Relaxed surfaces of SiCGa3N3 (Pmn21)

Miller indices refer to the conventional cell with roughly a = 3.1 Å, b = 10.9 Å, c = 5.1 Å. A slab's termination, or an adsorbate's site, needn't be the most stable one. Unless it was free, the lattice is the bulk crystal's, which may come from another functional.

A (120) slab (6 C, 18 Ga, 18 N and 6 Si atoms), relaxed in r2SCAN+rVV10:
48
Lattice="5.1387 0 0 0 12.5862 0 0 0 20.409" pbc="T T F"
N 0.601 7.46 7.022
N 0.602 10.643 7.034
N 0.635 1.259 7.105
C 0.808 4.208 7.12
Ga 2.394 7.429 7.242
Ga 2.462 1.254 7.3
Ga 2.396 10.615 7.265
Si 2.502 4.292 7.37
Ga 0.036 5.836 7.781
Ga 5.124 9.045 7.805
Ga 5.129 12.229 7.814
Si 0.123 2.72 7.89
N 3.207 5.817 7.859
N 3.192 9.013 7.883
N 3.198 12.194 7.878
C 3.386 2.824 8.001
C 0.772 2.64 9.715
N 0.595 9.06 9.75
Si 2.648 2.746 9.804
N 0.594 5.893 9.765
Ga 2.523 5.859 9.814
Ga 2.529 9.031 9.799
Ga 2.588 12.249 9.826
N 0.602 12.266 9.786
Si 0.078 1.17 10.605
N 3.172 4.236 10.623
Ga 0.018 4.253 10.583
Ga 5.098 7.47 10.61
N 3.163 10.609 10.644
Ga 5.092 10.643 10.595
C 3.341 1.275 10.694
N 3.164 7.442 10.659
C 0.816 1.091 12.408
Si 2.692 1.196 12.519
N 0.628 4.308 12.531
N 0.623 7.489 12.526
Ga 2.56 4.273 12.595
Ga 2.555 7.456 12.604
N 0.637 10.685 12.55
Ga 2.606 10.666 12.628
Si 5.071 12.21 13.039
Ga 5.032 2.662 13.109
Ga 4.965 5.887 13.144
Ga 4.963 9.072 13.167
N 3.204 2.656 13.304
C 3.377 12.293 13.289
N 3.171 5.858 13.375
N 3.171 9.042 13.387

A (120) slab with O added as an adsorbate (6 C, 18 Ga, 18 N, 1 O and 6 Si atoms), relaxed in r2SCAN+rVV10 with the first 24 atoms held:
49
Lattice="5.1387 0 0 0 12.5862 0 0 0 20.409" pbc="T T F"
N 0.601 7.46 5.772
N 0.602 10.643 5.784
N 0.635 1.259 5.855
C 0.808 4.208 5.87
Ga 2.462 1.254 6.05
Ga 2.394 7.429 5.992
Ga 2.396 10.615 6.015
Si 2.502 4.292 6.12
Ga 0.036 5.836 6.531
Si 0.123 2.72 6.64
N 3.207 5.817 6.609
N 3.192 9.013 6.633
Ga 5.124 9.045 6.555
N 3.198 12.194 6.628
Ga 5.129 12.229 6.564
C 3.386 2.824 6.751
C 0.772 2.64 8.465
N 0.594 5.893 8.515
Ga 2.529 9.031 8.549
N 0.595 9.06 8.5
N 0.602 12.266 8.536
Si 2.648 2.746 8.554
Ga 2.523 5.859 8.564
Ga 2.588 12.249 8.576
Ga 0.021 4.252 9.338
Si 0.086 1.172 9.359
C 3.345 1.271 9.447
N 3.173 4.234 9.377
N 3.166 7.442 9.411
Ga 5.101 7.472 9.364
N 3.167 10.612 9.396
Ga 5.101 10.644 9.354
C 0.817 1.102 11.139
Si 2.68 1.243 11.247
N 0.629 4.303 11.289
N 0.627 7.489 11.282
N 0.644 10.672 11.28
Ga 2.561 4.279 11.352
Ga 2.559 7.455 11.359
Ga 2.607 10.628 11.353
Si 0.024 12.205 11.843
Ga 5.036 2.654 11.877
Ga 4.971 5.886 11.901
Ga 4.973 9.074 11.935
C 3.377 12.293 11.978
N 3.206 2.663 12.069
N 3.177 5.86 12.129
N 3.179 9.036 12.149
O 4.289 12.28 13.24

A (120) slab with S added as an adsorbate (6 C, 18 Ga, 18 N, 1 S and 6 Si atoms), relaxed in r2SCAN+rVV10 with the first 24 atoms held:
49
Lattice="5.1387 0 0 0 12.5862 0 0 0 20.409" pbc="T T F"
N 0.601 7.46 5.772
N 0.602 10.643 5.784
N 0.635 1.259 5.855
C 0.808 4.208 5.87
Ga 2.462 1.254 6.05
Ga 2.394 7.429 5.992
Ga 2.396 10.615 6.015
Si 2.502 4.292 6.12
Ga 0.036 5.836 6.531
Si 0.123 2.72 6.64
N 3.207 5.817 6.609
N 3.192 9.013 6.633
Ga 5.124 9.045 6.555
N 3.198 12.194 6.628
Ga 5.129 12.229 6.564
C 3.386 2.824 6.751
C 0.772 2.64 8.465
N 0.594 5.893 8.515
Ga 2.529 9.031 8.549
N 0.595 9.06 8.5
N 0.602 12.266 8.536
Si 2.648 2.746 8.554
Ga 2.523 5.859 8.564
Ga 2.588 12.249 8.576
Ga 0.02 4.251 9.34
Si 0.087 1.17 9.36
C 3.345 1.267 9.449
N 3.171 4.234 9.375
N 3.164 7.443 9.41
Ga 5.1 7.472 9.366
N 3.17 10.615 9.397
Ga 5.105 10.646 9.354
C 0.807 1.099 11.134
Si 2.669 1.239 11.241
N 0.62 4.302 11.293
N 0.62 7.495 11.285
Ga 2.603 10.64 11.338
N 0.637 10.681 11.269
Ga 2.552 4.281 11.351
Ga 2.552 7.46 11.357
Ga 5.025 2.65 11.885
Ga 4.964 5.889 11.9
Ga 4.968 9.085 11.939
Si 0.045 12.207 11.904
C 3.368 12.302 12.013
N 3.192 2.663 12.058
N 3.169 5.863 12.126
N 3.17 9.047 12.137
S 4.186 12.29 13.732

A (120) slab with S added as an adsorbate (6 C, 18 Ga, 18 N, 1 S and 6 Si atoms), relaxed in r2SCAN+rVV10 with the first 24 atoms held:
49
Lattice="5.1387 0 0 0 12.5862 0 0 0 20.409" pbc="T T F"
N 0.601 7.46 5.772
N 0.602 10.643 5.784
N 0.635 1.259 5.855
C 0.808 4.208 5.87
Ga 2.462 1.254 6.05
Ga 2.394 7.429 5.992
Ga 2.396 10.615 6.015
Si 2.502 4.292 6.12
Ga 0.036 5.836 6.531
Si 0.123 2.72 6.64
N 3.207 5.817 6.609
N 3.192 9.013 6.633
Ga 5.124 9.045 6.555
N 3.198 12.194 6.628
Ga 5.129 12.229 6.564
C 3.386 2.824 6.751
C 0.772 2.64 8.465
N 0.594 5.893 8.515
Ga 2.529 9.031 8.549
N 0.595 9.06 8.5
N 0.602 12.266 8.536
Si 2.648 2.746 8.554
Ga 2.523 5.859 8.564
Ga 2.588 12.249 8.576
Ga 0.023 4.254 9.336
Si 0.084 1.168 9.356
C 3.345 1.274 9.444
N 3.175 4.237 9.373
N 3.167 7.452 9.421
Ga 5.109 7.484 9.381
N 3.169 10.596 9.407
Ga 5.108 10.629 9.373
C 0.827 1.091 11.16
Si 2.703 1.197 11.271
N 0.639 4.31 11.285
Ga 2.571 4.271 11.349
Ga 2.547 7.419 11.315
N 0.6 7.518 11.254
N 0.625 10.671 11.268
Ga 2.613 10.701 11.33
Si 5.09 12.198 11.777
Ga 5.046 2.662 11.868
Ga 4.987 5.902 11.888
C 3.395 12.293 12.037
N 3.218 2.656 12.055
N 3.189 5.861 12.118
N 3.159 9.038 12.244
Ga 0.082 9.076 12.307
S 2.021 9.075 13.682

A (120) slab (6 C, 18 Ga, 18 N and 6 Si atoms), relaxed in HSE06+D4 with the first 24 atoms held:
48
Lattice="5.1387 0 0 0 12.5862 0 0 0 20.409" pbc="T T F"
N 0.601 7.46 5.772
N 0.602 10.643 5.784
N 0.635 1.259 5.855
C 0.808 4.208 5.87
Ga 2.462 1.254 6.05
Ga 2.394 7.429 5.992
Ga 2.396 10.615 6.015
Si 2.502 4.292 6.12
Ga 0.036 5.836 6.531
Si 0.123 2.72 6.64
N 3.207 5.817 6.609
N 3.192 9.013 6.633
Ga 5.124 9.045 6.555
N 3.198 12.194 6.628
Ga 5.129 12.229 6.564
C 3.386 2.824 6.751
C 0.772 2.64 8.465
N 0.594 5.893 8.515
Ga 2.529 9.031 8.549
N 0.595 9.06 8.5
N 0.602 12.266 8.536
Si 2.648 2.746 8.554
Ga 2.523 5.859 8.564
Ga 2.588 12.249 8.576
Si 0.081 1.169 9.34
Ga 0.014 4.253 9.313
Ga 5.096 7.471 9.34
Ga 5.089 10.645 9.325
C 3.344 1.277 9.426
N 3.171 4.236 9.357
N 3.166 7.442 9.388
N 3.164 10.61 9.374
C 0.817 1.088 11.136
Si 2.693 1.195 11.24
N 0.624 4.305 11.255
Ga 2.554 4.269 11.314
N 0.619 7.489 11.251
Ga 2.55 7.457 11.322
N 0.634 10.687 11.274
Ga 2.601 10.668 11.345
Si 5.063 12.21 11.737
Ga 5.025 2.66 11.816
Ga 4.961 5.886 11.846
Ga 4.958 9.074 11.871
N 3.202 2.655 12.019
C 3.378 12.294 12.007
N 3.172 5.857 12.077
N 3.171 9.044 12.091

A (120) slab with O added as an adsorbate (6 C, 18 Ga, 18 N, 1 O and 6 Si atoms), relaxed in HSE06+D4 with the first 24 atoms held:
49
Lattice="5.1387 0 0 0 12.5862 0 0 0 20.409" pbc="T T F"
N 0.601 7.46 5.772
N 0.602 10.643 5.784
N 0.635 1.259 5.855
C 0.808 4.208 5.87
Ga 2.462 1.254 6.05
Ga 2.394 7.429 5.992
Ga 2.396 10.615 6.015
Si 2.502 4.292 6.12
Ga 0.036 5.836 6.531
Si 0.123 2.72 6.64
N 3.207 5.817 6.609
N 3.192 9.013 6.633
Ga 5.124 9.045 6.555
N 3.198 12.194 6.628
Ga 5.129 12.229 6.564
C 3.386 2.824 6.751
C 0.772 2.64 8.465
N 0.594 5.893 8.515
Ga 2.529 9.031 8.549
N 0.595 9.06 8.5
N 0.602 12.266 8.536
Si 2.648 2.746 8.554
Ga 2.523 5.859 8.564
Ga 2.588 12.249 8.576
Si 0.087 1.17 9.345
Ga 0.017 4.252 9.318
Ga 5.098 7.472 9.344
Ga 5.097 10.646 9.335
C 3.347 1.272 9.43
N 3.172 4.234 9.36
N 3.167 7.442 9.39
N 3.169 10.613 9.376
C 0.818 1.101 11.116
Si 2.68 1.243 11.218
N 0.625 4.303 11.263
Ga 2.555 4.277 11.32
N 0.623 7.49 11.256
Ga 2.554 7.457 11.326
Ga 2.604 10.632 11.319
N 0.642 10.673 11.252
Ga 5.029 2.655 11.833
Si 0.021 12.205 11.801
Ga 4.967 5.887 11.854
Ga 4.969 9.076 11.89
C 3.379 12.296 11.947
N 3.204 2.664 12.032
N 3.177 5.86 12.08
N 3.18 9.039 12.102
O 4.275 12.277 13.189

A (120) slab with S added as an adsorbate (6 C, 18 Ga, 18 N, 1 S and 6 Si atoms), relaxed in HSE06+D4 with the first 24 atoms held:
49
Lattice="5.1387 0 0 0 12.5862 0 0 0 20.409" pbc="T T F"
N 0.601 7.46 5.772
N 0.602 10.643 5.784
N 0.635 1.259 5.855
C 0.808 4.208 5.87
Ga 2.462 1.254 6.05
Ga 2.394 7.429 5.992
Ga 2.396 10.615 6.015
Si 2.502 4.292 6.12
Ga 0.036 5.836 6.531
Si 0.123 2.72 6.64
N 3.207 5.817 6.609
N 3.192 9.013 6.633
Ga 5.124 9.045 6.555
N 3.198 12.194 6.628
Ga 5.129 12.229 6.564
C 3.386 2.824 6.751
C 0.772 2.64 8.465
N 0.594 5.893 8.515
Ga 2.529 9.031 8.549
N 0.595 9.06 8.5
N 0.602 12.266 8.536
Si 2.648 2.746 8.554
Ga 2.523 5.859 8.564
Ga 2.588 12.249 8.576
Si 0.089 1.168 9.345
Ga 0.016 4.252 9.321
Ga 5.097 7.473 9.346
Ga 5.102 10.648 9.336
C 3.349 1.268 9.432
N 3.171 4.234 9.36
N 3.166 7.443 9.389
N 3.172 10.616 9.376
C 0.809 1.098 11.111
Si 2.67 1.239 11.213
N 0.635 10.681 11.241
N 0.617 4.301 11.267
Ga 2.547 4.277 11.32
N 0.617 7.495 11.26
Ga 2.549 7.462 11.326
Ga 2.599 10.642 11.304
Ga 5.02 2.65 11.842
Ga 4.961 5.888 11.854
Ga 4.965 9.086 11.894
Si 0.042 12.207 11.861
N 3.192 2.662 12.024
C 3.367 12.303 11.98
N 3.17 5.863 12.077
N 3.173 9.049 12.091
S 4.18 12.29 13.681
